Relaxed structures: Ge0.875Sn0.125/Si0.53125Ge0.46875 on Ge(001)

Each layer is strained to the substrate's lattice, and an alloy is one quasirandom cell.

A superlattice of the two layers (Ge64Si27Sn5), relaxed in r2SCAN:
96
Lattice="7.9903 0 0 0 7.9903 0 0 0 33.8642" pbc="T T T"
Ge 7.98 4.048 0.708
Ge 0.003 7.932 0.73
Ge 4 0.023 0.774
Ge 4.01 3.969 0.754
Ge 1.982 4.021 2.118
Ge 6.014 4.007 2.182
Ge 1.984 7.961 2.172
Ge 6.015 7.97 2.187
Ge 1.905 2.023 3.489
Ge 6.092 1.994 3.579
Ge 2.016 5.961 3.61
Ge 5.982 5.987 3.651
Ge 0.051 2.017 5.045
Sn 3.953 2.012 5.04
Ge 0.025 5.969 5.032
Ge 3.976 5.961 5.1
Ge 0.104 7.977 6.418
Ge 0.026 4.007 6.51
Ge 3.872 7.914 6.54
Ge 3.979 4.05 6.63
Sn 6.021 0.051 7.94
Ge 1.965 4.026 8.038
Ge 6.034 3.967 7.957
Ge 1.948 7.95 8.026
Ge 1.913 1.993 9.413
Ge 6.091 2.094 9.485
Ge 1.971 5.989 9.536
Sn 5.994 5.921 9.624
Ge 0.026 2.021 10.978
Sn 3.983 2.015 10.977
Ge 0.102 5.98 11.082
Ge 3.874 5.975 11.091
Ge 0.02 0.009 12.436
Ge 0.045 3.995 12.476
Ge 3.975 7.929 12.533
Ge 3.95 4.056 12.571
Ge 6.02 4.03 13.899
Ge 1.968 7.986 13.928
Ge 6.021 7.957 13.894
Ge 1.968 4.003 13.98
Ge 1.925 1.986 15.33
Ge 6.063 1.996 15.27
Ge 1.976 6.007 15.393
Ge 6.011 5.996 15.387
Sn 4.007 1.991 16.845
Ge 7.978 1.993 16.779
Ge 0 5.999 16.826
Ge 3.991 6.002 16.825
Ge 0.015 0.012 18.234
Ge 0.019 3.986 18.223
Si 3.975 4.097 18.283
Si 3.979 7.89 18.306
Si 2.016 4.012 19.606
Ge 5.972 4.017 19.634
Si 2.009 7.973 19.62
Ge 5.979 7.97 19.653
Si 2.037 2.003 20.915
Si 1.961 5.987 20.948
Si 5.954 2.004 20.983
Si 6.026 5.986 21.023
Ge 0.018 2.026 22.28
Si 3.977 2 22.31
Si 0.018 5.965 22.318
Ge 3.975 5.991 22.322
Si 3.963 0.032 23.66
Si 0.033 4.017 23.669
Si 3.963 3.964 23.659
Ge 0.033 7.967 23.67
Si 2.03 0.004 25.024
Ge 5.959 0.004 25.027
Si 2.005 3.992 25.001
Ge 5.987 3.992 25.002
Ge 1.981 2.003 26.379
Ge 6.01 2.004 26.443
Ge 2.043 5.987 26.375
Ge 5.949 5.987 26.439
Si 0.021 1.998 27.777
Ge 3.974 2.005 27.829
Ge 0.02 5.992 27.777
Si 3.975 5.985 27.829
Ge 0.038 0.033 29.162
Ge 0.037 3.962 29.167
Si 3.962 4.022 29.175
Si 3.96 7.964 29.158
Si 2.031 0.001 30.541
Ge 5.962 0.003 30.519
Si 2.028 3.992 30.548
Ge 5.964 3.99 30.533
Si 2.041 1.994 31.871
Si 5.957 1.99 31.896
Si 1.988 5.994 31.855
Si 6.009 5.998 31.874
Ge 0.004 1.989 33.211
Si 3.998 1.991 33.238
Si 0.001 5.997 33.17
Ge 4.002 5.996 33.223
